Relaxed structures: Fm-3m Li2S(111) on P21/m PbTi3O7(101)

4 cells of Li2S(111) on 1 of PbTi3O7(101), with [10-1] along [010]; the film is strained by −3.7% and −4.9% in the plane and +1.8% along its normal. The learned potential PET-MAD placed the film on the substrate, for up to three pairs of terminations. DFT then relaxed up to 6 Å on each side of the interface, with the rest of the substrate held and the rest of the film rigid, and the same atoms of each slab alone.

The interface (48 Li, 56 O, 8 Pb, 24 S and 24 Ti atoms), relaxed in r2SCAN+rVV10:
160
Lattice="3.8079 0 0 0 13.3567 0 0 0 53.76" pbc="T T F"
O 0.989 5.739 6.52
Pb 2.53 4.254 7.63
Ti 0.925 7.005 7.7
O 2.852 7.439 7.674
O 0.946 9.067 7.979
O 0.899 2.786 8.25
Ti 2.842 9.309 8.46
O 2.839 11.165 8.565
O 1.018 5.86 9.199
O 0.929 13.225 9.229
Ti 2.836 12.775 9.466
O 2.828 1.427 9.757
Ti 0.912 1.84 9.755
O 2.852 8.765 10.15
O 0.953 3.61 10.832
Ti 0.96 5.441 10.958
O 2.843 12.175 11.149
O 2.864 5.709 11.408
Pb 0.951 10.549 11.498
O 0.954 7.408 11.612
O 0.936 1.314 11.842
Ti 2.862 7.763 11.78
O 2.856 9.362 12.667
Ti 0.952 2.87 12.752
O 2.856 3.239 12.935
Pb 2.856 0.024 13.104
O 0.952 4.94 13.137
O 0.952 11.844 13.435
Ti 2.856 5.15 13.623
O 2.856 7.059 13.748
O 0.952 1.936 14.451
Ti 2.856 8.844 14.632
O 0.952 9.198 14.642
O 2.856 10.793 15.143
Ti 0.952 11.146 15.153
O 2.856 4.698 15.334
O 0.952 12.931 16.038
Ti 0.952 1.484 16.162
O 2.856 8.146 16.35
O 2.856 1.693 16.648
Pb 0.952 6.61 16.681
O 0.952 3.395 16.85
Ti 2.856 3.763 17.033
O 0.952 10.628 17.118
O 2.856 5.364 17.899
Ti 0.952 12.229 17.984
O 2.856 12.598 18.167
Pb 2.856 9.382 18.336
O 0.952 0.942 18.369
O 0.952 7.846 18.667
Ti 2.856 1.152 18.855
O 2.856 3.061 18.98
O 0.952 11.294 19.683
Ti 2.856 4.846 19.864
O 0.952 5.2 19.875
O 2.856 6.794 20.375
Ti 0.952 7.148 20.385
O 2.856 0.7 20.567
O 0.952 8.933 21.27
Ti 0.952 10.842 21.394
O 2.856 4.148 21.582
Pb 0.952 2.612 21.913
O 2.856 11.052 21.88
O 0.952 12.753 22.082
O 0.952 6.621 22.347
Ti 2.856 13.122 22.265
O 2.856 1.342 23.157
Ti 0.953 8.229 23.234
O 2.855 8.54 23.323
Pb 2.856 5.49 23.506
O 0.952 10.278 23.561
O 0.952 3.863 23.853
Ti 2.856 10.521 24.028
O 2.856 12.398 24.24
O 0.951 7.245 24.936
Ti 2.855 0.873 25.209
O 0.951 1.254 25.205
Ti 0.952 3.255 25.514
O 2.855 9.843 25.641
O 2.855 2.828 25.712
O 0.951 4.827 26.497
Ti 0.95 6.694 26.628
O 2.855 0.151 26.855
Pb 0.95 11.968 26.977
O 2.854 6.931 27.124
O 0.95 8.641 27.431
Ti 2.854 9.074 27.387
O 2.855 10.7 28.027
Li 2.853 0.349 28.798
Li 0.948 3.564 28.923
Li 2.853 6.629 29.076
Li 0.948 9.968 29.244
S 2.852 2.417 29.823
S 0.949 12.445 29.762
S 0.949 5.656 29.91
S 2.852 8.806 30.093
Li 2.853 11.246 30.567
Li 0.948 1.313 30.679
Li 2.852 4.541 30.768
Li 0.948 7.745 30.898
Li 2.852 2.326 32.328
Li 0.948 12.364 32.334
Li 0.948 5.63 32.403
Li 2.852 8.991 32.457
S 0.948 1.205 33.206
S 2.852 4.534 33.247
S 2.852 11.231 33.179
S 0.948 7.866 33.297
Li 2.852 0.079 34.098
Li 0.948 3.418 34.098
Li 2.852 6.757 34.098
Li 0.948 10.096 34.098
Li 0.949 1.204 35.713
Li 2.853 4.543 35.713
Li 0.949 7.882 35.713
Li 2.853 11.221 35.713
S 2.853 0.085 36.569
S 0.949 3.424 36.569
S 2.853 6.763 36.569
S 0.949 10.102 36.569
Li 2.852 2.305 37.424
Li 0.948 5.644 37.424
Li 2.852 8.983 37.424
Li 0.948 12.322 37.424
Li 2.853 0.091 39.039
Li 0.949 3.43 39.039
Li 2.853 6.769 39.039
Li 0.949 10.108 39.039
S 2.853 2.311 39.896
S 0.949 5.65 39.896
S 2.853 8.989 39.896
S 0.949 12.328 39.896
Li 0.948 1.192 40.751
Li 2.852 4.531 40.751
Li 0.948 7.87 40.751
Li 2.852 11.209 40.751
Li 2.853 2.317 42.366
Li 0.949 5.656 42.366
Li 2.853 8.995 42.366
Li 0.949 12.335 42.366
S 0.947 1.198 43.207
S 2.851 4.537 43.207
S 0.947 7.876 43.207
S 2.851 11.215 43.207
Li 2.85 0.079 44.068
Li 0.946 3.418 44.068
Li 2.85 6.758 44.068
Li 0.946 10.097 44.068
Li 0.953 1.197 45.663
Li 2.857 4.536 45.663
Li 0.953 7.875 45.663
Li 2.857 11.214 45.663
S 2.853 0.082 46.554
S 0.949 3.422 46.554
S 2.853 6.761 46.554
S 0.949 10.1 46.554
Li 2.852 2.304 47.292
Li 0.948 5.643 47.292
Li 2.852 8.982 47.292
Li 0.948 12.322 47.292

The strained slab of Fm-3m Li2S(111) alone (48 Li and 24 S atoms), relaxed in r2SCAN+rVV10:
72
Lattice="3.8079 0 0 0 13.3567 0 0 0 32" pbc="T T F"
Li 2.849 0.086 6.946
Li 0.944 3.425 6.946
Li 2.848 6.762 6.945
Li 0.942 10.107 6.946
S 2.849 2.308 7.679
S 0.945 5.646 7.683
S 2.848 8.986 7.678
S 0.946 12.326 7.681
Li 0.947 1.191 8.567
Li 2.85 4.53 8.567
Li 0.947 7.87 8.566
Li 2.85 11.206 8.565
Li 2.849 2.313 10.158
Li 0.944 5.651 10.161
Li 2.851 8.99 10.16
Li 0.945 12.331 10.159
S 0.945 1.192 11.021
S 2.849 4.53 11.021
S 0.946 7.87 11.022
S 2.85 11.21 11.021
Li 2.849 0.072 11.861
Li 0.945 3.411 11.861
Li 2.849 6.75 11.861
Li 0.945 10.089 11.861
Li 0.947 1.197 13.476
Li 2.85 4.536 13.476
Li 0.947 7.875 13.476
Li 2.85 11.215 13.476
S 2.85 0.078 14.332
S 0.946 3.417 14.332
S 2.85 6.756 14.332
S 0.946 10.095 14.332
Li 2.849 2.298 15.187
Li 0.945 5.637 15.187
Li 2.849 8.976 15.187
Li 0.945 12.315 15.187
Li 2.85 0.084 16.802
Li 0.947 3.423 16.802
Li 2.85 6.762 16.802
Li 0.947 10.101 16.802
S 2.85 2.304 17.659
S 0.946 5.643 17.659
S 2.85 8.982 17.659
S 0.946 12.321 17.659
Li 0.945 1.185 18.514
Li 2.849 4.524 18.514
Li 0.945 7.863 18.514
Li 2.849 11.202 18.514
Li 2.85 2.31 20.129
Li 0.947 5.649 20.129
Li 2.85 8.988 20.129
Li 0.947 12.328 20.129
S 0.945 1.191 20.97
S 2.849 4.53 20.97
S 0.945 7.869 20.97
S 2.849 11.209 20.97
Li 2.847 0.072 21.831
Li 0.943 3.412 21.831
Li 2.847 6.751 21.831
Li 0.943 10.09 21.831
Li 0.951 1.19 23.426
Li 2.855 4.529 23.426
Li 0.951 7.868 23.426
Li 2.855 11.207 23.426
S 2.851 0.075 24.317
S 0.947 3.415 24.317
S 2.851 6.754 24.317
S 0.947 10.093 24.317
Li 2.849 2.297 25.055
Li 0.945 5.636 25.055
Li 2.849 8.976 25.055
Li 0.945 12.315 25.055
